Relaxed structures from a DFT study of an adlayer of acac on Al-terminated RuAl(100)

They can include metastable forms and reference structures, such as a clean host or a free molecule. Learned potentials proposed many of the starting structures, and made any amorphous part.

A slab (Al48C15H21O6Ru36), relaxed in rev-vdW-DF2 with the first 48 atoms held:
126
Lattice="10.7907 0 0 -4.1503 9.9606 0 0 0 30" pbc="T T F"
Al 0 0 6
Al 4.15 0.83 6
Al 8.3 1.66 6
Al 1.66 2.49 6
Al 5.81 3.32 6
Al -0.83 4.15 6
Al 3.32 4.98 6
Al 7.471 5.81 6
Al 0.83 6.64 6
Al 4.98 7.471 6
Al -1.66 8.3 6
Al 2.49 9.131 6
Ru 2.075 0.415 7.496
Ru 6.225 1.245 7.496
Ru -0.415 2.075 7.496
Ru 3.735 2.905 7.496
Ru 7.886 3.735 7.496
Ru 1.245 4.565 7.496
Ru 5.395 5.395 7.496
Ru -1.245 6.225 7.496
Ru 2.905 7.056 7.496
Ru 7.055 7.886 7.496
Ru 0.415 8.716 7.496
Ru 4.565 9.546 7.496
Al 0 0 8.993
Al 4.15 0.83 8.993
Al 8.3 1.66 8.993
Al 1.66 2.49 8.993
Al 5.81 3.32 8.993
Al -0.83 4.15 8.993
Al 3.32 4.98 8.993
Al 7.471 5.81 8.993
Al 0.83 6.64 8.993
Al 4.98 7.471 8.993
Al -1.66 8.3 8.993
Al 2.49 9.131 8.993
Ru 2.075 0.415 10.489
Ru 6.225 1.245 10.489
Ru -0.415 2.075 10.489
Ru 3.735 2.905 10.489
Ru 7.886 3.735 10.489
Ru 1.245 4.565 10.489
Ru 5.395 5.395 10.489
Ru -1.245 6.225 10.489
Ru 2.905 7.056 10.489
Ru 7.055 7.886 10.489
Ru 0.415 8.716 10.489
Ru 4.565 9.546 10.489
Al 0.027 0.018 11.974
Al 4.135 0.833 11.985
Al 8.3 1.696 11.973
Al 1.657 2.495 12.004
Al 5.805 3.332 11.986
Al -0.822 4.148 12.004
Al 3.316 4.972 11.996
Al 7.478 5.792 11.98
Al 0.828 6.634 11.997
Al 4.97 7.448 11.977
Al -1.641 8.303 11.98
Al 2.468 9.115 11.97
Ru 4.569 9.568 13.402
Ru 6.241 1.23 13.498
Ru -0.426 2.059 13.549
Ru 7.91 3.721 13.548
Ru 5.375 5.421 13.547
Ru 2.91 7.048 13.522
Ru 7.043 7.89 13.459
Ru 0.436 8.704 13.544
Ru 2.045 0.426 13.557
Ru 3.709 2.923 13.562
Ru 1.243 4.563 13.557
Ru -1.217 6.209 13.559
Al 4.154 0.829 14.769
Al 5.817 3.322 14.764
Al 7.466 5.822 14.769
Al -1.678 8.3 14.767
Al 8.309 1.63 14.941
Al 4.971 7.54 14.935
Al 2.562 9.111 14.85
Al 6.588 9.929 14.942
Al 1.622 2.494 14.971
Al -0.808 4.122 14.973
Al 3.303 5.009 14.96
Al 0.87 6.638 14.959
O 6.186 9.523 16.629
O 8.033 1.373 16.71
O 1.563 2.438 16.799
O -0.861 4.1 16.803
O 3.302 5.122 16.776
O 0.906 6.773 16.776
C 5.227 8.484 16.825
C 7.458 0.261 17.191
C 3.872 8.955 17.196
H 5.476 1.121 17.288
H 6.721 7.061 17.505
H 3.245 8.185 17.663
C 6.159 0.519 17.916
C 1 1.976 17.864
C -1.065 3.426 17.883
H 7.621 3.685 17.94
C 5.778 7.51 17.868
H -2.553 9.917 17.93
C 2.921 4.905 17.982
C 0.868 6.364 17.991
H 5.07 6.696 18.079
H 4.011 3.091 18.198
H 1.503 9.55 18.213
H -1.204 6.779 18.273
C -0.21 2.44 18.394
C 1.735 0.86 18.551
H 2.811 1.085 18.599
C 8.473 3.788 18.632
C 1.79 5.485 18.579
H 6.365 1.117 18.821
C 3.818 4.003 18.784
C -0.255 6.938 18.813
H 6.004 8.04 18.814
H 4.793 4.498 18.934
H 8.515 4.841 18.949
H -0.126 8.029 18.901
H -0.547 1.946 19.306
H 8.308 3.15 19.509
H 1.344 0.652 19.555
H 1.613 5.228 19.623
H 3.395 3.739 19.761
H -0.317 6.503 19.818

A slab (Al48C15H21O6Ru36), relaxed in rev-vdW-DF2 with the first 48 atoms held:
126
Lattice="10.7907 0 0 -4.1503 9.9606 0 0 0 30" pbc="T T F"
Al 0 0 6
Al 4.15 0.83 6
Al 8.3 1.66 6
Al 1.66 2.49 6
Al 5.81 3.32 6
Al -0.83 4.15 6
Al 3.32 4.98 6
Al 7.471 5.81 6
Al 0.83 6.64 6
Al 4.98 7.471 6
Al -1.66 8.3 6
Al 2.49 9.131 6
Ru 2.075 0.415 7.496
Ru 6.225 1.245 7.496
Ru -0.415 2.075 7.496
Ru 3.735 2.905 7.496
Ru 7.886 3.735 7.496
Ru 1.245 4.565 7.496
Ru 5.395 5.395 7.496
Ru -1.245 6.225 7.496
Ru 2.905 7.056 7.496
Ru 7.055 7.886 7.496
Ru 0.415 8.716 7.496
Ru 4.565 9.546 7.496
Al 0 0 8.993
Al 4.15 0.83 8.993
Al 8.3 1.66 8.993
Al 1.66 2.49 8.993
Al 5.81 3.32 8.993
Al -0.83 4.15 8.993
Al 3.32 4.98 8.993
Al 7.471 5.81 8.993
Al 0.83 6.64 8.993
Al 4.98 7.471 8.993
Al -1.66 8.3 8.993
Al 2.49 9.131 8.993
Ru 2.075 0.415 10.489
Ru 6.225 1.245 10.489
Ru -0.415 2.075 10.489
Ru 3.735 2.905 10.489
Ru 7.886 3.735 10.489
Ru 1.245 4.565 10.489
Ru 5.395 5.395 10.489
Ru -1.245 6.225 10.489
Ru 2.905 7.056 10.489
Ru 7.055 7.886 10.489
Ru 0.415 8.716 10.489
Ru 4.565 9.546 10.489
Al 0.002 0.006 11.997
Al 4.142 0.849 11.98
Al 8.304 1.669 11.996
Al 1.652 2.493 12.004
Al 5.815 3.309 11.986
Al -0.827 4.146 12.004
Al 3.32 4.945 11.973
Al 7.485 5.808 11.985
Al 0.803 6.622 11.974
Al 5.003 7.487 11.97
Al -1.68 8.299 11.98
Al 2.5 9.153 11.977
Ru 2.901 7.034 13.401
Ru 6.245 1.22 13.547
Ru 3.71 2.92 13.549
Ru 1.256 4.582 13.549
Ru 5.38 5.411 13.498
Ru 7.034 7.898 13.545
Ru 0.426 8.712 13.459
Ru 4.56 9.554 13.522
Ru 2.046 0.432 13.559
Ru -0.413 2.078 13.556
Ru 7.912 3.719 13.561
Ru -1.216 6.215 13.557
Al 4.154 0.819 14.768
Al 5.803 3.319 14.764
Al 7.466 5.812 14.77
Al -1.643 8.302 14.767
Al 3.312 5.012 14.941
Al 0.882 6.672 14.941
Al 4.909 7.491 14.851
Al 2.498 9.062 14.935
Al 10.75 0.003 14.96
Al 8.316 1.632 14.958
Al 1.638 2.52 14.973
Al -0.792 4.146 14.971
O 1.284 7.075 16.628
O 3.591 5.271 16.71
O 8.318 1.52 16.773
O 1.692 2.548 16.803
O -0.736 4.204 16.798
C 2.239 8.117 16.826
O 6.566 9.836 16.777
C 4.163 6.385 17.19
C 3.595 7.65 17.197
H 6.148 5.531 17.288
H 0.738 9.533 17.505
H 4.219 8.422 17.664
H 4.001 2.972 17.943
C 1.895 3.225 17.882
C -0.171 4.673 17.86
C 5.462 6.131 17.916
H -0.828 6.677 17.897
C 1.683 9.089 17.868
C -0.041 0.283 17.994
C 8.692 1.737 17.98
H 2.388 9.906 18.08
H 7.61 3.555 18.195
H 5.965 7.062 18.212
H -2.121 9.831 18.277
C 1.041 4.213 18.39
C -0.911 5.786 18.545
C 9.823 1.159 18.58
C 3.147 2.865 18.632
H -1.977 5.531 18.641
C 7.79 2.637 18.778
H 5.258 5.533 18.822
H 1.458 8.557 18.814
C -3.069 9.673 18.817
H 3.107 1.811 18.947
H 6.811 2.147 18.912
H -3.199 8.582 18.909
H 1.379 4.711 19.298
H 3.308 3.501 19.512
H -0.49 6.033 19.527
H 9.997 1.415 19.625
H 1.142 0.15 19.821
H 8.202 2.893 19.762

A slab (Al48C15H21O6Ru36), relaxed in rev-vdW-DF2 with the first 48 atoms held:
126
Lattice="10.7907 0 0 -4.1503 9.9606 0 0 0 30" pbc="T T F"
Al 0 0 6
Al 4.15 0.83 6
Al 8.3 1.66 6
Al 1.66 2.49 6
Al 5.81 3.32 6
Al -0.83 4.15 6
Al 3.32 4.98 6
Al 7.471 5.81 6
Al 0.83 6.64 6
Al 4.98 7.471 6
Al -1.66 8.3 6
Al 2.49 9.131 6
Ru 2.075 0.415 7.496
Ru 6.225 1.245 7.496
Ru -0.415 2.075 7.496
Ru 3.735 2.905 7.496
Ru 7.886 3.735 7.496
Ru 1.245 4.565 7.496
Ru 5.395 5.395 7.496
Ru -1.245 6.225 7.496
Ru 2.905 7.056 7.496
Ru 7.055 7.886 7.496
Ru 0.415 8.716 7.496
Ru 4.565 9.546 7.496
Al 0 0 8.993
Al 4.15 0.83 8.993
Al 8.3 1.66 8.993
Al 1.66 2.49 8.993
Al 5.81 3.32 8.993
Al -0.83 4.15 8.993
Al 3.32 4.98 8.993
Al 7.471 5.81 8.993
Al 0.83 6.64 8.993
Al 4.98 7.471 8.993
Al -1.66 8.3 8.993
Al 2.49 9.131 8.993
Ru 2.075 0.415 10.489
Ru 6.225 1.245 10.489
Ru -0.415 2.075 10.489
Ru 3.735 2.905 10.489
Ru 7.886 3.735 10.489
Ru 1.245 4.565 10.489
Ru 5.395 5.395 10.489
Ru -1.245 6.225 10.489
Ru 2.905 7.056 10.489
Ru 7.055 7.886 10.489
Ru 0.415 8.716 10.489
Ru 4.565 9.546 10.489
Al 4.144 0.798 11.974
Al 8.321 1.66 11.98
Al 1.627 2.477 11.973
Al 5.827 3.338 11.977
Al -0.842 4.151 11.986
Al 3.326 5.007 11.97
Al 7.477 5.817 11.996
Al 0.822 6.653 11.985
Al 4.985 7.474 11.997
Al -1.665 8.302 12.004
Al 2.496 9.112 11.98
Al -4.145 9.954 12.003
Ru 3.717 2.893 13.401
Ru 2.086 0.431 13.548
Ru 6.217 1.254 13.46
Ru -0.392 2.058 13.548
Ru 7.854 3.744 13.547
Ru 1.265 4.557 13.498
Ru 5.405 5.393 13.521
Ru 2.924 7.041 13.545
Ru -1.271 6.243 13.561
Ru 7.058 7.888 13.556
Ru 0.394 8.739 13.557
Ru 4.592 9.526 13.559
Al 8.289 1.66 14.768
Al -0.829 4.143 14.763
Al 0.833 6.637 14.77
Al 2.485 9.147 14.768
Al 4.159 0.891 14.941
Al 1.692 2.494 14.94
Al 5.743 3.302 14.936
Al 3.366 4.922 14.85
Al 7.439 5.814 14.959
Al 4.999 7.434 14.959
Al -1.678 8.334 14.971
Al -4.115 9.952 14.973
O 4.376 1.418 16.628
O 1.821 2.848 16.71
O 0.039 0.05 16.803
C 4.969 2.702 16.825
O 7.342 5.771 16.774
O 4.899 7.348 16.776
O -1.645 8.411 16.798
C 2.627 3.804 17.192
C 4.013 3.772 17.197
H 1.073 5.306 17.29
H 6.854 1.865 17.508
H 4.484 4.645 17.666
C 0.583 0.496 17.883
H -0.454 2.345 17.949
C 6.078 2.564 17.87
C 1.889 4.904 17.919
C -1.433 9.112 17.861
H 0.667 9.292 17.903
C 7.396 6.201 17.981
C 5.261 7.537 17.992
H 6.559 3.53 18.084
H 2.553 5.726 18.219
H -1.3 5.91 18.199
H 4.076 9.286 18.276
C 1.823 0.089 18.392
C -0.12 8.861 18.547
C -0.234 1.51 18.634
C 6.426 7.021 18.579
H 0.063 7.78 18.636
H 5.672 2.151 18.815
H 1.413 4.482 18.822
C -2.216 5.718 18.779
C 4.299 8.351 18.815
H 9.594 1.069 18.936
H 8.503 4.625 18.91
H 3.343 7.808 18.906
H 2.15 0.591 19.303
H 0.284 1.895 19.521
H -0.06 9.338 19.533
H 6.594 7.28 19.625
H -2.143 6.194 19.765
H 4.678 8.576 19.819

A slab (Al48C15H21O6Ru36), relaxed in rev-vdW-DF2 with the first 48 atoms held:
126
Lattice="10.7907 0 0 -4.1503 9.9606 0 0 0 30" pbc="T T F"
Al 0 0 6
Al 4.15 0.83 6
Al 8.3 1.66 6
Al 1.66 2.49 6
Al 5.81 3.32 6
Al -0.83 4.15 6
Al 3.32 4.98 6
Al 7.471 5.81 6
Al 0.83 6.64 6
Al 4.98 7.471 6
Al -1.66 8.3 6
Al 2.49 9.131 6
Ru 2.075 0.415 7.496
Ru 6.225 1.245 7.496
Ru -0.415 2.075 7.496
Ru 3.735 2.905 7.496
Ru 7.886 3.735 7.496
Ru 1.245 4.565 7.496
Ru 5.395 5.395 7.496
Ru -1.245 6.225 7.496
Ru 2.905 7.056 7.496
Ru 7.055 7.886 7.496
Ru 0.415 8.716 7.496
Ru 4.565 9.546 7.496
Al 0 0 8.993
Al 4.15 0.83 8.993
Al 8.3 1.66 8.993
Al 1.66 2.49 8.993
Al 5.81 3.32 8.993
Al -0.83 4.15 8.993
Al 3.32 4.98 8.993
Al 7.471 5.81 8.993
Al 0.83 6.64 8.993
Al 4.98 7.471 8.993
Al -1.66 8.3 8.993
Al 2.49 9.131 8.993
Ru 2.075 0.415 10.489
Ru 6.225 1.245 10.489
Ru -0.415 2.075 10.489
Ru 3.735 2.905 10.489
Ru 7.886 3.735 10.489
Ru 1.245 4.565 10.489
Ru 5.395 5.395 10.489
Ru -1.245 6.225 10.489
Ru 2.905 7.056 10.489
Ru 7.055 7.886 10.489
Ru 0.415 8.716 10.489
Ru 4.565 9.546 10.489
Al 4.158 0.823 11.974
Al 8.289 1.669 11.99
Al 1.649 2.494 11.962
Al 5.827 3.296 11.966
Al -0.824 4.157 11.982
Al 3.318 4.989 11.966
Al 7.494 5.819 11.991
Al 0.812 6.642 11.992
Al 4.975 7.5 11.978
Al -1.656 8.29 11.983
Al 2.497 9.122 11.996
Al 6.629 9.944 11.989
Ru 5.405 5.4 13.447
Ru 2.051 0.418 13.508
Ru -0.433 2.054 13.513
Ru 3.732 2.922 13.488
Ru 7.889 3.746 13.547
Ru 1.284 4.596 13.522
Ru 2.887 7.035 13.546
Ru 0.437 8.702 13.536
Ru 6.246 1.211 13.559
Ru -1.259 6.215 13.579
Ru 7.057 7.883 13.563
Ru 4.55 9.588 13.559
Al 1.648 2.517 14.742
Al 5.805 3.31 14.737
Al 4.955 7.493 14.746
Al 4.134 0.838 14.756
Al -0.792 4.129 14.77
Al -1.641 8.316 14.783
Al 3.402 4.981 14.928
Al 6.622 9.959 14.95
Al 8.305 1.686 14.982
Al 7.402 5.8 14.968
Al 0.833 6.625 14.955
Al 2.501 9.093 14.974
O 3.74 4.801 16.732
O 6.777 5.657 16.741
O -0.052 0.22 16.776
O 8.278 1.82 16.822
O 0.819 6.382 16.779
O 2.292 8.866 16.796
H 2.366 1.198 17.394
H -3.016 7.896 17.492
C 0.267 1.037 17.723
H 5.76 1.27 17.681
C 6.249 6.404 17.666
C 1.529 9.105 17.805
C 8.855 2.269 17.882
C 3.938 5.313 17.891
C 0.369 6.877 17.879
H -1.386 5.701 18.042
H 7.728 4.066 18.055
C 1.679 0.955 18.231
C 4.987 6.193 18.237
C -0.62 1.969 18.283
C 7.119 7.472 18.268
C 0.623 8.175 18.343
C 5.827 0.485 18.455
H 2.069 4.471 18.5
H -2.224 9.885 18.53
C 8.037 3.229 18.702
C -0.508 5.948 18.663
H 6.525 8.277 18.719
H 0.019 4.999 18.84
H 6.839 0.562 18.882
H 7.107 2.748 19.04
C 2.961 4.907 18.965
H 7.761 7.027 19.047
H 1.872 1.642 19.064
H 5.081 0.661 19.241
H -0.257 2.505 19.16
H 4.817 6.748 19.164
H 0.114 8.471 19.261
H 8.58 3.608 19.576
H 3.424 4.148 19.621
H 2.679 5.761 19.599
H -0.838 6.368 19.622

A slab (Al48C20H28O8Ru36), relaxed in rev-vdW-DF2 with the first 48 atoms held:
140
Lattice="10.7907 0 0 -4.1503 9.9606 0 0 0 30" pbc="T T F"
Al 0 0 6
Al 4.15 0.83 6
Al 8.3 1.66 6
Al 1.66 2.49 6
Al 5.81 3.32 6
Al -0.83 4.15 6
Al 3.32 4.98 6
Al 7.471 5.81 6
Al 0.83 6.64 6
Al 4.98 7.471 6
Al -1.66 8.3 6
Al 2.49 9.131 6
Ru 2.075 0.415 7.496
Ru 6.225 1.245 7.496
Ru -0.415 2.075 7.496
Ru 3.735 2.905 7.496
Ru 7.886 3.735 7.496
Ru 1.245 4.565 7.496
Ru 5.395 5.395 7.496
Ru -1.245 6.225 7.496
Ru 2.905 7.056 7.496
Ru 7.055 7.886 7.496
Ru 0.415 8.716 7.496
Ru 4.565 9.546 7.496
Al 0 0 8.993
Al 4.15 0.83 8.993
Al 8.3 1.66 8.993
Al 1.66 2.49 8.993
Al 5.81 3.32 8.993
Al -0.83 4.15 8.993
Al 3.32 4.98 8.993
Al 7.471 5.81 8.993
Al 0.83 6.64 8.993
Al 4.98 7.471 8.993
Al -1.66 8.3 8.993
Al 2.49 9.131 8.993
Ru 2.075 0.415 10.489
Ru 6.225 1.245 10.489
Ru -0.415 2.075 10.489
Ru 3.735 2.905 10.489
Ru 7.886 3.735 10.489
Ru 1.245 4.565 10.489
Ru 5.395 5.395 10.489
Ru -1.245 6.225 10.489
Ru 2.905 7.056 10.489
Ru 7.055 7.886 10.489
Ru 0.415 8.716 10.489
Ru 4.565 9.546 10.489
Al 4.138 0.824 11.994
Al 8.297 1.645 11.995
Al 1.648 2.473 11.976
Al 5.823 3.304 11.959
Al -0.807 4.148 11.98
Al 3.303 5 11.977
Al 7.471 5.824 11.977
Al 0.84 6.646 12.003
Al 4.98 7.504 12.004
Al -1.661 8.299 11.99
Al 2.494 9.123 12
Al 6.62 9.956 12.009
Ru 5.385 5.414 13.436
Ru 2.054 0.363 13.547
Ru 6.223 1.219 13.523
Ru -0.442 2.077 13.533
Ru 3.73 2.918 13.489
Ru 7.92 3.746 13.504
Ru 1.27 4.584 13.527
Ru -1.259 6.221 13.489
Ru 0.413 8.713 13.534
Ru 2.916 7.076 13.566
Ru 7.059 7.893 13.567
Ru 4.544 9.54 13.581
Al 1.65 2.479 14.736
Al 5.826 3.331 14.707
Al 4.128 0.84 14.892
Al 8.28 1.676 14.929
Al -0.807 4.195 14.893
Al 3.379 4.997 14.913
Al 7.419 5.785 14.881
Al 0.834 6.638 14.941
Al 10.76 0.008 14.968
Al 4.994 7.456 15.004
Al -1.63 8.224 14.951
Al 2.452 9.147 14.994
O 3.838 1.01 16.678
O 8.296 1.774 16.738
O -0.664 4.421 16.741
O 3.703 5.042 16.742
O 7.128 5.684 16.707
O 10.664 0.068 16.786
O -1.39 7.985 16.82
O 2.196 9.296 16.819
C 0.574 6.524 17.005
C 5.106 7.046 17.047
C 0.03 5.212 17.475
C 4.194 5.954 17.535
C 6.37 6.38 17.496
C -0.449 7.483 17.532
H 1.509 6.713 17.569
H 4.955 7.944 17.668
C 4.253 1.327 17.855
C 8.692 2.041 17.926
C -0.103 0.501 17.995
H 3.481 3.289 17.977
C 2.112 9.75 18.02
H 8.035 4.032 18.129
H -2.237 9.89 18.3
C 5.364 0.768 18.486
C 9.8 1.436 18.543
H 2.359 2.057 18.54
C 3.418 2.353 18.557
H 6.822 2.833 18.581
C 7.892 3.075 18.656
H 4.077 9.298 18.755
H 0.639 3.71 18.867
C 0.242 4.738 18.884
C 6.809 6.376 18.931
C -3.18 9.873 18.86
C 3.928 5.713 18.995
H 7.9 6.5 18.969
C -0.419 7.859 18.989
H 2.86 8.038 19.017
H -3.399 8.812 19.037
C 3.026 9.125 19.03
H 2.879 5.42 19.141
H -0.621 8.929 19.118
H -0.723 4.689 19.42
H 4.536 4.873 19.387
H 6.585 5.411 19.425
H 0.552 7.622 19.441
H 5.501 1.06 19.528
H 0.912 5.391 19.453
H 6.319 7.161 19.521
H 9.976 1.707 19.585
H 3.734 2.532 19.593
H 4.156 6.588 19.613
H -1.191 7.312 19.562
H 8.181 3.176 19.711
H 1.075 0.423 19.826
H 2.857 9.507 20.045

A slab (Al48C20H28O8Ru36), relaxed in rev-vdW-DF2 with the first 48 atoms held:
140
Lattice="10.7907 0 0 -4.1503 9.9606 0 0 0 30" pbc="T T F"
Al 0 0 6
Al 4.15 0.83 6
Al 8.3 1.66 6
Al 1.66 2.49 6
Al 5.81 3.32 6
Al -0.83 4.15 6
Al 3.32 4.98 6
Al 7.471 5.81 6
Al 0.83 6.64 6
Al 4.98 7.471 6
Al -1.66 8.3 6
Al 2.49 9.131 6
Ru 2.075 0.415 7.496
Ru 6.225 1.245 7.496
Ru -0.415 2.075 7.496
Ru 3.735 2.905 7.496
Ru 7.886 3.735 7.496
Ru 1.245 4.565 7.496
Ru 5.395 5.395 7.496
Ru -1.245 6.225 7.496
Ru 2.905 7.056 7.496
Ru 7.055 7.886 7.496
Ru 0.415 8.716 7.496
Ru 4.565 9.546 7.496
Al 0 0 8.993
Al 4.15 0.83 8.993
Al 8.3 1.66 8.993
Al 1.66 2.49 8.993
Al 5.81 3.32 8.993
Al -0.83 4.15 8.993
Al 3.32 4.98 8.993
Al 7.471 5.81 8.993
Al 0.83 6.64 8.993
Al 4.98 7.471 8.993
Al -1.66 8.3 8.993
Al 2.49 9.131 8.993
Ru 2.075 0.415 10.489
Ru 6.225 1.245 10.489
Ru -0.415 2.075 10.489
Ru 3.735 2.905 10.489
Ru 7.886 3.735 10.489
Ru 1.245 4.565 10.489
Ru 5.395 5.395 10.489
Ru -1.245 6.225 10.489
Ru 2.905 7.056 10.489
Ru 7.055 7.886 10.489
Ru 0.415 8.716 10.489
Ru 4.565 9.546 10.489
Al 4.165 0.833 12.001
Al 8.289 1.647 12.001
Al 1.653 2.499 11.977
Al 5.813 3.287 11.972
Al -0.815 4.151 11.971
Al 3.313 4.99 11.976
Al 7.485 5.812 11.973
Al 0.826 6.649 12.001
Al 4.97 7.503 11.989
Al -1.653 8.304 11.977
Al 2.499 9.136 12.003
Al 6.627 9.944 11.991
Ru 5.395 5.417 13.438
Ru 2.056 0.448 13.505
Ru -0.413 2.045 13.507
Ru 3.707 2.913 13.519
Ru 7.893 3.729 13.509
Ru 1.288 4.58 13.53
Ru -1.262 6.219 13.532
Ru 2.92 7.072 13.541
Ru 7.032 7.87 13.524
Ru 6.248 1.204 13.602
Ru 0.442 8.733 13.55
Ru 4.562 9.549 13.575
Al 5.799 3.335 14.713
Al -0.802 4.136 14.735
Al -1.674 8.324 14.725
Al 4.126 0.84 14.915
Al 1.634 2.508 14.933
Al 3.389 5.005 14.913
Al 7.414 5.783 14.907
Al 0.828 6.633 14.896
Al 6.643 9.941 14.942
Al 8.341 1.674 14.974
Al 4.997 7.466 14.989
Al 2.51 9.096 15.031
O 3.698 1.063 16.706
O 1.356 2.72 16.729
O 7.076 5.641 16.741
O 0.935 6.799 16.701
O 8.548 1.75 16.799
O 3.602 5.171 16.754
O -4.03 9.849 16.763
O 2.671 9.108 16.898
C 5.102 7.087 17.039
H -1.751 7.294 17.414
H 6.124 1.468 17.497
H 5.646 3.182 17.505
C 4.071 6.114 17.509
C 6.297 6.317 17.53
H 5.013 8.01 17.639
C 4.001 1.857 17.67
C 0.357 7.372 17.709
C 5.428 2.185 17.942
C 1.811 2.975 17.906
C 0.143 0.283 17.984
C 9.046 1.972 17.963
H -1.055 5.783 17.979
H 8.182 3.929 18.077
C -0.992 6.873 18.1
C 2.222 8.968 18.096
H 1.175 4.947 18.181
H -1.97 9.733 18.349
C 3.031 2.532 18.42
C 1 8.356 18.446
C 10.086 1.242 18.553
H -0.046 3.749 18.594
C 1.017 3.979 18.678
C 8.421 3.093 18.753
C -2.949 9.607 18.839
C 3.589 6.117 18.928
H -3.145 8.528 18.906
H 5.585 2.284 19.026
H 2.495 6.203 18.953
C 6.582 6.15 19
H 4.131 9.361 18.99
H -1.252 7.167 19.125
H 7.471 2.767 19.198
H 7.659 6.042 19.17
C 3.067 9.511 19.218
H 7.079 0.634 19.336
H 3.358 2.995 19.352
H 3.85 5.169 19.435
H 6.108 5.235 19.411
H 0.6 8.586 19.437
H 4.015 6.944 19.504
H -0.481 1.504 19.589
H 9.058 3.436 19.578
H 6.2 6.995 19.589
H 1.311 4.05 19.734
H 1.24 0.071 19.851
H 2.816 9.03 20.173

A slab (Al48C20H28O8Ru36), relaxed in rev-vdW-DF2 with the first 48 atoms held:
140
Lattice="10.7907 0 0 -4.1503 9.9606 0 0 0 30" pbc="T T F"
Al 0 0 6
Al 4.15 0.83 6
Al 8.3 1.66 6
Al 1.66 2.49 6
Al 5.81 3.32 6
Al -0.83 4.15 6
Al 3.32 4.98 6
Al 7.471 5.81 6
Al 0.83 6.64 6
Al 4.98 7.471 6
Al -1.66 8.3 6
Al 2.49 9.131 6
Ru 2.075 0.415 7.496
Ru 6.225 1.245 7.496
Ru -0.415 2.075 7.496
Ru 3.735 2.905 7.496
Ru 7.886 3.735 7.496
Ru 1.245 4.565 7.496
Ru 5.395 5.395 7.496
Ru -1.245 6.225 7.496
Ru 2.905 7.056 7.496
Ru 7.055 7.886 7.496
Ru 0.415 8.716 7.496
Ru 4.565 9.546 7.496
Al 0 0 8.993
Al 4.15 0.83 8.993
Al 8.3 1.66 8.993
Al 1.66 2.49 8.993
Al 5.81 3.32 8.993
Al -0.83 4.15 8.993
Al 3.32 4.98 8.993
Al 7.471 5.81 8.993
Al 0.83 6.64 8.993
Al 4.98 7.471 8.993
Al -1.66 8.3 8.993
Al 2.49 9.131 8.993
Ru 2.075 0.415 10.489
Ru 6.225 1.245 10.489
Ru -0.415 2.075 10.489
Ru 3.735 2.905 10.489
Ru 7.886 3.735 10.489
Ru 1.245 4.565 10.489
Ru 5.395 5.395 10.489
Ru -1.245 6.225 10.489
Ru 2.905 7.056 10.489
Ru 7.055 7.886 10.489
Ru 0.415 8.716 10.489
Ru 4.565 9.546 10.489
Al 4.158 0.84 11.99
Al 8.289 1.647 12.003
Al 1.677 2.465 11.978
Al 5.829 3.328 12.004
Al -0.881 4.149 11.976
Al 3.355 4.994 11.989
Al 7.463 5.794 12.008
Al 0.829 6.678 11.967
Al 4.987 7.471 12.01
Al -1.668 8.297 11.986
Al 2.503 9.142 11.994
Al 6.626 9.943 11.981
Ru 1.224 4.583 13.359
Ru 2.088 0.423 13.509
Ru 6.226 1.259 13.549
Ru -0.425 2.087 13.482
Ru 3.75 2.916 13.517
Ru -1.231 6.218 13.534
Ru 2.907 7.064 13.544
Ru 7.07 7.862 13.536
Ru 0.417 8.723 13.479
Ru 7.9 3.72 13.576
Ru 5.387 5.384 13.562
Ru 4.534 9.533 13.588
Al 0.01 0.006 14.745
Al 4.143 0.835 14.938
Al 1.672 2.528 14.882
Al -0.772 4.145 14.942
Al 3.235 4.966 14.918
Al 7.492 5.794 14.931
Al 0.824 6.642 14.879
Al -1.618 8.312 14.884
Al 2.421 9.135 14.929
Al 8.303 1.667 14.982
Al 5.808 3.325 14.965
Al 4.993 7.44 14.963
O -0.058 3.975 16.586
C 1.272 3.481 16.67
O 7.707 5.78 16.734
O -1.492 8.542 16.741
O 8.374 1.643 16.835
O 5.72 3.306 16.798
C 2.385 4.68 16.814
O 0.958 6.576 16.757
O 5.175 7.194 16.767
O 2.157 9.265 16.802
C 4.165 0.493 17.01
C 1.754 5.815 17.411
H 3.149 4.275 17.484
C -1.029 9.488 17.466
C 1.303 9.877 17.521
H 4.014 1.416 17.598
H 0.825 1.712 17.815
C 1.397 2.644 17.929
C 7.771 6.239 17.925
C 8.286 2.097 18.03
C 6.122 3.449 18.009
C 5.583 7.485 17.954
H 2.445 2.375 18.11
H 4.32 9.168 18.154
H -0.981 6.578 18.326
H -1.437 4.889 18.425
H 4.801 5.066 18.471
C 6.782 7.047 18.518
H 9.978 0.881 18.6
C 7.306 2.954 18.555
C -1.774 5.902 18.687
H 1.019 3.171 18.829
C 4.645 8.317 18.768
H -2.679 9.428 18.825
C 5.17 4.149 18.946
C 1.822 6.059 18.891
C -1.587 9.559 18.859
C 5.741 0.031 18.992
C 9.297 1.612 19.043
H 3.737 7.736 18.983
H 4.298 3.499 19.138
H 1.588 7.101 19.148
H 6.817 0.014 19.19
H 2.787 5.758 19.318
H 2.818 0.536 19.366
H 5.304 0.949 19.408
H -0.909 2.465 19.415
H 1.052 5.413 19.354
H -1.193 8.721 19.465
H 1.139 9.144 19.54
H 7.446 3.183 19.613
H 6.964 7.346 19.552
H 5.086 8.658 19.713
H -1.896 6.022 19.773
H 8.789 1.161 19.909
H 5.641 4.396 19.905
